Relaxed structures from a DFT study of an O vacancy near the interface of amorphous HfO2 on amorphous InGaZn4O7

They can include metastable forms and reference structures, such as a clean host or a free molecule. Learned potentials proposed many of the starting structures, and made any amorphous part.

A reaction's end (Ga11HHf40In11O156Zn44, charge +1), relaxed in HSE06:
263
Lattice="11 0 0 0 11 0 0 0 26.5684" pbc="T T T"
O 4.438 8.634 0.035
O 2.988 6.479 0.585
O 10.976 7.142 0.572
In 1.472 2.586 0.829
O 6.792 8.986 0.883
O 9.715 9.517 0.92
Zn 0.112 10.854 1.012
Zn 7.337 7.114 1.104
O 1.895 10.035 1.188
O 6.162 5.559 1.315
Zn 2.865 8.406 1.276
Zn 5.886 1.825 1.436
O 5.181 0 1.482
O 1.322 4.537 1.451
In 7.974 10.528 1.577
Zn 4.384 5.986 1.924
O 10.836 1.628 1.998
Zn 3.313 0.102 2.054
Zn 10.141 7.913 2.208
O 7.778 1.45 2.286
O 2.593 1.879 2.449
Zn 5.536 9.187 2.436
O 5.319 3.264 2.578
O 8.835 4.125 2.709
Zn 6.856 4.37 2.726
O 4.218 7.848 2.743
Ga 9.266 2.371 2.766
O 8.394 7.247 2.804
Zn 1.435 5.185 3.225
O 3.416 5.475 3.618
O 7.012 9.96 3.57
Zn 0.949 1.845 3.692
In 3.684 3.222 3.749
O 0.053 6.462 3.7
O 10.258 9.134 3.938
O 3.916 10.557 3.923
In 8.963 5.695 4.147
Zn 5.702 0.21 4.376
O 1.678 3.527 4.431
Ga 3.683 7.167 4.425
Zn 8.163 8.665 4.45
O 9.916 1.849 4.492
O 2.162 8.313 4.59
O 7.003 4.856 4.651
Zn 10.094 10.914 4.703
Ga 0.374 7.896 4.809
O 4.945 2.066 5.044
O 1.228 0.296 5.062
Ga 2.688 10.03 5.12
Zn 6.303 3.343 5.555
O 8.178 7.168 5.698
O 4.994 7.398 5.662
Zn 0.901 4.6 5.931
O 9.914 4.903 5.879
Zn 9.458 3.005 6.1
Zn 6.428 6.118 6.101
O 8.823 10.37 6.068
O 5.937 10.836 6.368
O 2.128 5.935 6.516
Ga 1.107 1.313 6.629
O 10.959 7.87 6.586
O 7.687 2.369 6.731
Zn 4.59 1.285 6.774
Zn 5.291 8.973 6.756
O 3.298 9.592 6.819
Ga 7.619 0.475 6.902
O 0.341 2.923 6.956
O 5.283 4.494 6.952
In 9.353 6.494 7.337
Zn 10.071 9.5 7.328
O 2.765 1.15 7.399
Zn 3.596 5.218 7.514
O 0.058 0.201 7.678
Zn 1.704 7.392 7.748
O 7.566 5.471 8.075
O 6.268 8.283 8.37
Ga 2.558 10.379 8.375
O 5.14 1.97 8.557
In 6.435 3.648 8.552
O 7.644 0.194 8.706
Zn 0.585 3.862 8.739
O 10.666 5.586 8.739
O 9.329 8.361 8.767
O 3.421 6.811 8.933
O 1.402 8.984 8.851
O 2.544 4.062 9.006
Zn 3.213 2.256 9.216
Ga 0.128 0.882 9.391
Zn 4.553 8.283 9.446
Zn 5.732 0.407 9.501
O 4.119 10.186 9.523
In 6.665 6.436 9.683
O 1.92 0.644 9.75
O 10.609 2.548 9.818
In 7.657 9.284 9.789
O 5.354 4.836 10.108
In 10.852 8.936 10.305
O 10.009 10.899 10.424
Zn 8.218 1.262 10.453
O 7.285 2.997 10.492
In 3.349 5.413 10.496
Ga 10.23 5.887 10.475
O 8.384 6.086 10.904
O 5.961 8.022 10.895
O 6.859 10.881 11.034
O 3.806 1.929 11.132
O 0.436 7.118 11.107
In 3.209 10.867 11.352
O 8.91 8.856 11.497
Zn 8.364 4.211 11.619
Zn 5.569 2.879 11.654
O 10.395 4.498 11.692
Zn 10.64 2.542 11.78
O 1.518 9.762 11.918
O 3.703 6.896 12.124
Zn 2.008 7.902 12.133
O 2.287 4.629 12.154
Zn 9.323 10.584 12.316
Zn 2.565 2.724 12.373
O 8.965 1.549 12.476
Zn 8.321 7.365 12.545
Ga 5.112 8.012 12.629
O 4.513 9.847 12.694
Zn 6.327 10.768 12.893
O 0.939 1.757 12.963
O 5.595 1.52 13.1
Zn 0.537 5.439 13.055
O 5.122 4.117 13.262
O 6.566 7.106 13.417
O 8.241 4.178 13.564
Zn 3.536 5.263 13.568
Zn 1.037 10.769 13.711
O 1.417 7.116 13.785
Zn 6.546 5.157 13.944
O 9.581 6.69 13.873
O 10.197 9.953 13.934
Ga 8.435 2.397 14.092
O 2.978 2.664 14.33
O 7.176 9.689 14.282
Zn 10.784 8.102 14.362
O 0.017 4.334 14.625
Hf 4.89 2.396 14.733
O 4.57 8.138 14.691
H 7.09 2.014 14.784
O 2.304 9.687 14.836
Zn 4.221 10.146 14.796
Hf 0.994 2.569 15.014
O 9.768 1.927 15.323
Hf 9.342 5.28 15.331
O 3.101 5.688 15.421
Hf 2.603 7.664 15.415
Hf 6.554 7.84 15.52
Hf 8.797 10.21 15.467
O 1.067 0.715 15.575
O 7.307 5.923 15.601
O 4.884 0.677 15.878
O 5.135 3.862 16.101
O 8.514 8.332 16.115
O 0.717 7.951 16.17
O 8.252 3.857 16.31
O 7.73 0.541 16.53
O 1.861 3.258 16.738
O 10.321 9.959 16.72
Hf 1.399 10.232 16.895
O 5.465 6.662 17.006
O 5.94 9.191 16.956
O 9.863 6.034 17.105
O 3.009 8.799 17.127
Hf 3.38 4.633 17.167
Hf 8.869 2.166 17.279
Hf 6.661 4.787 17.402
Hf 5.959 0.14 17.65
Hf 10.232 7.983 17.565
O 2.02 0.681 18.084
O 10.34 3.532 18.111
Hf 4.552 7.995 18.174
O 10.248 1.04 18.326
O 3.001 6.284 18.285
O 7.32 2.921 18.358
Hf 0.987 2.29 18.523
O 4.931 4.351 18.514
O 0.529 9.3 18.681
O 7.747 5.901 18.761
O 8.84 8.695 18.925
O 4.804 9.961 18.921
O 7.541 0.323 19.002
O 2.38 3.849 19.129
O 5.143 1.544 19.164
Hf 9.63 5.144 19.197
O 0.242 6.744 19.217
Hf 9.391 10.64 19.599
O 5.676 7.479 19.823
Hf 4.249 3.28 20.082
Hf 1.864 5.706 20.066
Hf 7.267 2.055 20.335
Hf 7.72 7.7 20.278
O 8.709 3.689 20.412
Hf 4.436 0.037 20.54
O 0.71 2.037 20.52
Hf 1.182 8.887 20.476
O 2.781 7.58 20.625
O 0.008 4.694 20.747
O 2.48 10.387 20.653
O 9.037 1.184 20.832
O 9.039 6.431 20.943
O 5.943 3.474 21.097
O 10.921 10.403 21.062
O 3.416 1.724 21.183
O 3.547 4.963 21.189
O 8.404 9.558 21.28
O 6.221 0.567 21.41
Hf 10.088 2.784 21.566
Hf 4.75 7.432 21.673
O 4.801 9.486 21.845
Hf 1.653 0.815 21.904
O 0.014 7.997 22.061
O 6.78 8.002 22.139
O 1.439 5.947 22.316
Hf 10.249 5.927 22.483
O 5.767 5.924 22.62
O 7.855 2.565 22.659
Hf 6.685 10.061 22.672
O 1.722 3.164 22.892
Hf 9.983 9.9 22.889
O 10.868 1.181 22.952
Hf 6.564 4.11 22.979
O 1.581 9.742 23.048
Hf 2.918 4.616 23.116
O 10.332 3.978 23.207
O 8.305 5.518 23.436
O 3.62 7.405 23.356
Hf 1.581 7.71 23.48
O 8.348 10.918 23.542
O 4.633 3.51 23.613
O 2.405 0.977 23.834
O 8.912 8.294 23.787
Hf 7.172 7.121 24.092
O 5.771 0.639 24.219
Hf 0.538 2.48 24.51
O 10.991 6.746 24.497
O 6.147 8.941 24.454
Hf 7.778 1.527 24.631
O 2.475 5.719 24.782
O 10.79 9.742 24.822
Hf 4.096 1.91 24.856
Zn 9.159 4.166 24.898
O 7.206 3.6 24.959
O 9.559 2.136 25.109
Hf 1.874 10.44 25.1
O 5.66 6.137 25.225
O 2.148 8.401 25.305
Hf 3.964 7.157 25.416
O 2.421 2.97 25.552
O 0.015 4.138 25.741
Hf 9.882 8.135 25.674
O 3.725 0.065 25.762
O 8.221 7.039 25.916
Hf 5.615 10.213 26.016
O 0.834 0.961 26.05
O 7.336 0.392 26.287
Zn 5.947 4.423 26.258
O 5.136 2.634 26.373
Hf 1.117 5.692 26.367

A reaction's end (Ga11HHf40In11O156Zn44, charge +1), relaxed in HSE06:
263
Lattice="11 0 0 0 11 0 0 0 26.5684" pbc="T T T"
O 4.426 8.634 0.072
O 2.973 6.492 0.619
O 10.959 7.135 0.558
In 1.472 2.564 0.828
O 6.796 8.988 0.887
O 9.724 9.517 0.892
Zn 0.145 10.83 1.024
Zn 7.339 7.117 1.098
O 6.173 5.556 1.308
Zn 2.869 8.402 1.33
O 1.888 10.012 1.337
Zn 5.9 1.822 1.42
O 5.182 0.003 1.479
O 1.32 4.518 1.456
In 7.989 10.532 1.555
Zn 4.403 5.998 1.926
O 10.851 1.62 1.994
Zn 3.328 0.102 2.089
Zn 10.153 7.92 2.191
O 7.798 1.452 2.266
O 2.614 1.885 2.449
Zn 5.551 9.203 2.449
O 5.349 3.258 2.574
O 8.854 4.126 2.708
Zn 6.877 4.376 2.72
Ga 9.283 2.371 2.754
O 8.411 7.246 2.797
O 4.261 7.841 2.773
Zn 1.467 5.189 3.217
O 3.445 5.471 3.624
O 7.046 9.972 3.569
Zn 0.97 1.85 3.682
In 3.711 3.222 3.74
O 0.079 6.464 3.692
O 10.272 9.137 3.929
O 3.972 10.553 3.94
In 8.989 5.698 4.142
Zn 5.748 0.221 4.39
O 1.705 3.53 4.422
Ga 3.718 7.157 4.446
Zn 8.182 8.65 4.418
O 9.933 1.853 4.481
O 7.025 4.874 4.648
O 2.194 8.308 4.59
Zn 10.121 10.919 4.689
Ga 0.401 7.904 4.791
O 1.27 0.298 5.037
O 4.981 2.073 5.044
Ga 2.723 10.026 5.113
Zn 6.332 3.357 5.543
O 8.208 7.178 5.695
O 5.021 7.397 5.694
Zn 0.929 4.615 5.906
O 9.939 4.914 5.88
Zn 9.495 3.01 6.085
Zn 6.463 6.126 6.12
O 8.876 10.411 6.088
O 5.98 10.851 6.387
O 2.175 5.931 6.505
Ga 1.169 1.319 6.599
O 0.007 7.876 6.573
O 7.717 2.398 6.744
Zn 4.635 1.309 6.782
Zn 5.332 8.983 6.772
O 3.328 9.581 6.814
Ga 7.66 0.501 6.913
O 0.381 2.919 6.909
O 5.32 4.484 6.96
In 9.377 6.51 7.338
Zn 10.12 9.505 7.309
O 2.815 1.156 7.392
Zn 3.636 5.21 7.517
O 0.193 0.153 7.658
Zn 1.786 7.426 7.693
O 7.561 5.511 8.102
O 6.311 8.311 8.4
Ga 2.596 10.391 8.36
In 6.493 3.651 8.539
O 5.171 1.986 8.576
O 7.693 0.233 8.72
Zn 0.637 3.88 8.676
O 10.663 5.571 8.738
O 9.368 8.34 8.733
O 3.489 6.799 8.918
O 1.495 8.96 8.865
O 2.587 4.059 9.005
Zn 3.264 2.26 9.253
Ga 0.191 0.855 9.364
Zn 5.757 0.416 9.507
Zn 4.588 8.29 9.452
O 4.155 10.192 9.52
O 10.71 2.541 9.727
O 1.992 0.67 9.762
In 6.677 6.413 9.758
In 7.713 9.295 9.764
O 5.341 4.798 10.192
In 10.899 8.873 10.257
O 10.094 10.791 10.319
Zn 8.237 1.306 10.425
O 7.303 3.04 10.48
In 3.326 5.44 10.496
Ga 10.227 5.866 10.473
O 5.938 7.999 10.931
O 8.394 6.039 10.952
O 6.885 10.884 11.023
O 0.461 7.084 11.106
O 3.907 1.911 11.215
In 3.224 10.845 11.346
O 8.903 8.837 11.487
Zn 5.557 3.09 11.569
Zn 10.818 2.584 11.67
Zn 8.44 4.135 11.711
O 10.44 4.5 11.693
O 1.531 9.771 11.932
O 3.666 6.887 12.144
O 9.189 1.61 12.184
O 2.316 4.615 12.161
Zn 1.993 7.921 12.18
Zn 9.411 10.617 12.219
Zn 2.601 2.719 12.384
Zn 8.303 7.356 12.562
Ga 5.085 7.971 12.666
O 4.51 9.845 12.715
Zn 6.351 10.602 12.823
O 0.985 1.778 12.975
Zn 0.561 5.45 13.052
O 5.807 1.539 13.2
O 5.12 4.082 13.311
O 6.535 7.028 13.421
H 6.746 1.599 13.563
O 8.258 4.008 13.646
Zn 3.538 5.285 13.589
Zn 1.034 10.748 13.708
O 1.367 7.132 13.811
O 9.511 6.638 13.924
O 10.156 9.944 13.887
Ga 8.583 2.088 14.016
Zn 6.611 5.087 13.962
O 7.041 9.566 14.293
O 2.977 2.674 14.352
Zn 10.699 8.086 14.36
O 0.091 4.409 14.637
O 4.513 8.083 14.687
Hf 4.807 2.45 14.821
O 2.301 9.657 14.852
Zn 4.22 10.104 14.852
Hf 0.95 2.589 15.032
Hf 9.329 5.167 15.345
Hf 8.671 10.282 15.349
O 9.891 2.137 15.444
O 3.071 5.679 15.441
O 1.072 0.696 15.514
Hf 2.536 7.655 15.457
Hf 6.506 7.798 15.518
O 7.289 5.899 15.631
O 4.851 0.696 15.879
O 8.444 8.365 16.086
O 5.094 3.84 16.154
O 0.642 8.006 16.182
O 8.153 3.838 16.366
O 7.656 0.628 16.468
O 10.198 10.025 16.613
O 1.84 3.253 16.752
O 5.859 9.198 16.914
Hf 1.3 10.241 16.865
O 5.428 6.648 17.034
O 9.824 6.051 17.117
Hf 3.338 4.644 17.211
O 2.925 8.795 17.179
Hf 8.824 2.173 17.325
Hf 6.639 4.808 17.463
Hf 10.055 8.054 17.465
Hf 5.933 0.147 17.655
O 1.964 0.673 18.05
O 10.308 3.558 18.158
Hf 4.511 8.002 18.179
O 10.236 1.053 18.323
O 2.961 6.291 18.291
O 7.297 2.954 18.436
Hf 0.959 2.29 18.519
O 4.895 4.349 18.545
O 0.293 9.396 18.658
O 7.723 5.919 18.803
O 8.72 8.709 18.895
O 4.82 9.942 18.924
O 7.555 0.364 18.952
O 5.09 1.524 19.143
O 2.361 3.846 19.139
Hf 9.616 5.171 19.23
O 0.285 6.846 19.325
Hf 9.399 10.624 19.573
O 5.64 7.475 19.826
Hf 4.22 3.254 20.099
Hf 1.857 5.702 20.1
Hf 7.682 7.702 20.293
Hf 7.264 2.049 20.367
Hf 1.087 8.797 20.379
Hf 4.384 0.003 20.526
O 0.716 2.019 20.519
O 8.698 3.717 20.46
O 2.762 7.58 20.625
O 2.429 10.319 20.563
O 0.009 4.696 20.746
O 9.047 1.181 20.817
O 9.036 6.456 20.957
O 5.914 3.451 21.11
O 10.915 10.369 21.059
O 3.376 1.678 21.182
O 3.55 4.972 21.192
O 8.395 9.552 21.269
O 6.191 0.536 21.376
Hf 10.106 2.777 21.554
Hf 4.715 7.427 21.671
Hf 1.624 0.722 21.866
O 4.739 9.483 21.866
O 6.738 8.024 22.145
O 10.999 8.015 22.066
O 1.425 5.962 22.325
Hf 10.237 5.924 22.5
O 5.767 5.923 22.61
O 7.81 2.528 22.654
Hf 6.62 10.075 22.694
O 10.868 1.176 22.931
O 1.728 3.243 22.934
Hf 9.92 9.885 22.854
Hf 6.56 4.107 22.978
O 1.658 9.752 23.033
Hf 2.942 4.668 23.138
O 10.314 3.967 23.2
O 8.291 5.51 23.439
O 3.595 7.339 23.359
Hf 1.566 7.734 23.469
O 8.31 10.902 23.541
O 4.635 3.515 23.624
O 2.376 1.01 23.805
O 8.881 8.278 23.773
Hf 7.143 7.113 24.085
O 5.752 0.612 24.2
Hf 0.554 2.474 24.489
O 10.979 6.742 24.485
O 6.098 8.921 24.469
Hf 7.77 1.526 24.627
Hf 4.081 1.91 24.845
O 2.471 5.709 24.832
O 10.799 9.701 24.755
Zn 9.162 4.149 24.901
O 7.209 3.597 24.957
Hf 1.868 10.448 25.043
O 9.559 2.117 25.084
O 5.632 6.13 25.226
O 2.156 8.417 25.294
Hf 3.942 7.167 25.439
O 2.423 2.944 25.573
O 3.703 0.056 25.745
O 0.012 4.12 25.74
Hf 9.87 8.126 25.652
O 8.206 7.037 25.905
O 0.832 0.928 26.042
Hf 5.594 10.207 26.027
Zn 5.939 4.419 26.25
O 7.316 0.391 26.279
O 5.143 2.62 26.355
Hf 1.106 5.676 26.384

A reaction's end (Ga11HHf40In11O156Zn44, charge +1), relaxed in r2SCAN:
263
Lattice="11 0 0 0 11 0 0 0 26.5684" pbc="T T T"
O 4.435 8.633 0.067
O 2.99 6.474 0.612
O 10.974 7.139 0.58
In 1.455 2.581 0.84
O 6.794 8.986 0.89
O 9.716 9.511 0.913
Zn 0.112 10.842 1.022
Zn 7.334 7.12 1.113
O 1.893 10.021 1.198
O 6.172 5.559 1.317
Zn 2.867 8.396 1.323
O 5.186 0.001 1.498
Zn 5.874 1.83 1.455
O 1.315 4.535 1.478
In 7.98 10.534 1.597
Zn 4.392 5.959 1.94
O 10.816 1.611 2.009
Zn 3.315 0.089 2.054
Zn 10.135 7.917 2.206
O 7.749 1.465 2.315
Zn 5.538 9.17 2.448
O 2.585 1.861 2.463
O 5.302 3.291 2.568
O 8.836 4.134 2.702
Zn 6.861 4.366 2.726
Ga 9.254 2.375 2.783
O 8.383 7.266 2.807
O 4.232 7.826 2.766
Zn 1.423 5.185 3.251
O 3.405 5.46 3.629
O 7.011 9.961 3.577
Zn 0.941 1.833 3.695
O 0.045 6.47 3.692
In 3.672 3.219 3.762
O 10.253 9.144 3.925
O 3.923 10.552 3.92
In 8.958 5.709 4.15
Zn 5.71 0.219 4.359
O 1.657 3.516 4.45
O 9.905 1.852 4.513
Ga 3.675 7.146 4.453
Zn 8.155 8.688 4.482
O 2.162 8.315 4.566
O 6.997 4.862 4.654
Zn 10.093 10.916 4.694
Ga 0.374 7.908 4.799
O 4.958 2.044 5.034
O 1.22 0.286 5.056
Ga 2.69 10.028 5.116
Zn 6.299 3.34 5.53
O 8.172 7.181 5.704
O 4.989 7.375 5.692
Zn 0.9 4.615 5.942
O 9.916 4.91 5.889
Zn 9.45 3.017 6.112
Zn 6.437 6.111 6.136
O 8.814 10.35 6.054
O 5.933 10.823 6.362
O 2.145 5.961 6.478
Ga 1.1 1.321 6.615
O 10.974 7.885 6.582
O 7.678 2.375 6.739
Zn 5.295 8.967 6.748
Zn 4.594 1.271 6.768
O 3.292 9.57 6.818
Ga 7.618 0.468 6.894
O 5.271 4.469 6.937
O 0.336 2.933 6.959
In 9.357 6.515 7.347
Zn 10.081 9.509 7.326
O 2.765 1.152 7.385
Zn 3.601 5.22 7.485
O 0.037 0.215 7.667
Zn 1.73 7.419 7.72
O 7.546 5.478 8.048
O 6.273 8.275 8.353
Ga 2.562 10.385 8.371
In 6.459 3.619 8.525
O 5.132 1.956 8.551
O 7.647 0.197 8.701
Zn 0.583 3.865 8.735
O 10.675 5.588 8.737
O 9.343 8.363 8.762
O 1.41 8.985 8.847
O 3.439 6.809 8.904
O 2.538 4.072 8.973
Zn 3.207 2.268 9.195
Ga 0.115 0.895 9.384
Zn 4.552 8.291 9.425
Zn 5.736 0.416 9.518
O 4.123 10.192 9.518
O 1.91 0.654 9.743
In 6.644 6.417 9.687
O 10.593 2.564 9.815
In 7.657 9.275 9.783
O 5.346 4.789 10.135
In 10.868 8.942 10.322
Zn 8.23 1.259 10.441
O 9.993 10.911 10.42
O 7.311 2.994 10.471
In 3.331 5.417 10.484
Ga 10.237 5.883 10.477
O 8.384 6.084 10.901
O 5.951 8.03 10.888
O 6.863 10.878 11.037
O 3.801 1.961 11.107
O 0.456 7.103 11.115
In 3.203 10.888 11.352
O 8.919 8.852 11.503
Zn 5.559 2.937 11.611
Zn 8.364 4.203 11.618
O 10.395 4.496 11.703
Zn 10.636 2.542 11.778
O 1.503 9.753 11.905
O 3.706 6.893 12.124
Zn 2.023 7.907 12.136
O 2.271 4.631 12.156
Zn 9.301 10.592 12.313
Zn 2.551 2.726 12.354
O 8.961 1.552 12.475
Zn 8.324 7.361 12.543
Ga 5.114 8.021 12.627
O 4.512 9.862 12.693
Zn 6.33 10.789 12.895
O 0.935 1.744 12.952
O 5.601 1.547 13.057
Zn 0.537 5.449 13.053
O 5.118 4.132 13.251
O 6.573 7.107 13.41
O 8.244 4.186 13.562
Zn 3.535 5.272 13.559
Zn 1.039 10.771 13.699
O 1.42 7.118 13.786
Zn 6.543 5.16 13.94
O 9.591 6.694 13.866
O 10.203 9.958 13.918
Ga 8.427 2.401 14.092
O 2.977 2.666 14.31
O 7.165 9.693 14.269
Zn 10.789 8.114 14.351
O 0.02 4.335 14.625
Hf 4.893 2.396 14.71
O 4.569 8.144 14.683
H 7.078 2.03 14.776
O 2.302 9.684 14.82
Zn 4.217 10.155 14.78
Hf 1.001 2.572 15.009
O 9.766 1.904 15.315
Hf 9.349 5.286 15.329
O 3.103 5.683 15.412
Hf 2.606 7.662 15.419
Hf 8.794 10.222 15.445
Hf 6.549 7.838 15.519
O 1.079 0.718 15.571
O 7.31 5.923 15.598
O 4.884 0.675 15.861
O 5.141 3.858 16.088
O 8.511 8.336 16.104
O 0.716 7.949 16.17
O 8.266 3.852 16.303
O 7.723 0.543 16.518
O 1.871 3.257 16.735
O 10.318 9.968 16.698
Hf 1.398 10.24 16.894
O 5.453 6.658 17
O 5.938 9.189 16.954
O 9.867 6.037 17.109
O 3.003 8.809 17.133
Hf 3.389 4.632 17.159
Hf 8.873 2.156 17.275
Hf 6.667 4.78 17.397
Hf 5.957 0.138 17.644
Hf 10.218 7.995 17.552
O 2.033 0.683 18.086
O 10.346 3.536 18.113
Hf 4.541 7.986 18.181
O 10.261 1.037 18.319
O 3.001 6.285 18.274
O 7.321 2.917 18.353
Hf 0.993 2.292 18.527
O 4.937 4.348 18.514
O 0.49 9.333 18.684
O 7.745 5.892 18.755
O 8.822 8.694 18.914
O 4.806 9.956 18.922
O 7.549 0.319 18.992
O 2.38 3.849 19.139
O 5.143 1.543 19.161
Hf 9.633 5.148 19.197
O 0.254 6.774 19.231
Hf 9.406 10.631 19.592
O 5.676 7.467 19.822
Hf 4.253 3.277 20.085
Hf 1.867 5.703 20.073
Hf 7.271 2.048 20.331
Hf 7.716 7.705 20.286
O 8.709 3.69 20.409
Hf 4.429 0.028 20.539
O 0.713 2.033 20.524
Hf 1.169 8.865 20.463
O 2.793 7.584 20.608
O 2.472 10.374 20.631
O 0.013 4.696 20.748
O 9.044 1.178 20.828
O 9.036 6.433 20.948
O 5.949 3.468 21.101
O 10.928 10.4 21.069
O 3.412 1.719 21.189
O 3.571 4.985 21.187
O 8.407 9.554 21.279
O 6.223 0.562 21.409
Hf 10.088 2.785 21.57
Hf 4.744 7.417 21.672
Hf 1.652 0.794 21.901
O 4.785 9.481 21.851
O 0.01 8.001 22.067
O 6.773 8.006 22.147
O 1.447 5.955 22.316
Hf 10.248 5.93 22.495
O 5.775 5.915 22.622
O 7.874 2.562 22.66
Hf 6.668 10.065 22.687
O 1.74 3.189 22.902
Hf 9.971 9.9 22.887
O 10.869 1.181 22.953
Hf 6.576 4.102 22.985
Hf 2.941 4.636 23.125
O 1.615 9.742 23.052
O 10.341 3.975 23.216
O 8.31 5.511 23.445
O 3.623 7.385 23.363
Hf 1.583 7.715 23.488
O 8.343 10.916 23.546
O 4.647 3.504 23.619
O 2.392 0.989 23.843
O 8.905 8.285 23.785
Hf 7.164 7.112 24.095
O 5.771 0.626 24.216
Hf 0.554 2.478 24.507
O 10.989 6.739 24.501
O 6.13 8.93 24.472
Hf 7.785 1.526 24.647
O 2.478 5.71 24.804
O 10.791 9.735 24.812
Hf 4.096 1.911 24.862
Zn 9.17 4.163 24.911
O 7.217 3.599 24.973
O 9.571 2.124 25.112
Hf 1.876 10.436 25.11
O 5.655 6.124 25.233
O 2.149 8.396 25.319
Hf 3.965 7.157 25.438
O 2.429 2.967 25.568
Hf 9.877 8.13 25.676
O 3.724 0.063 25.775
O 0.019 4.127 25.757
O 8.213 7.036 25.923
Hf 5.614 10.209 26.029
O 0.831 0.949 26.062
O 7.34 0.392 26.298
Zn 5.953 4.417 26.27
O 5.149 2.625 26.379
Hf 1.121 5.689 26.388
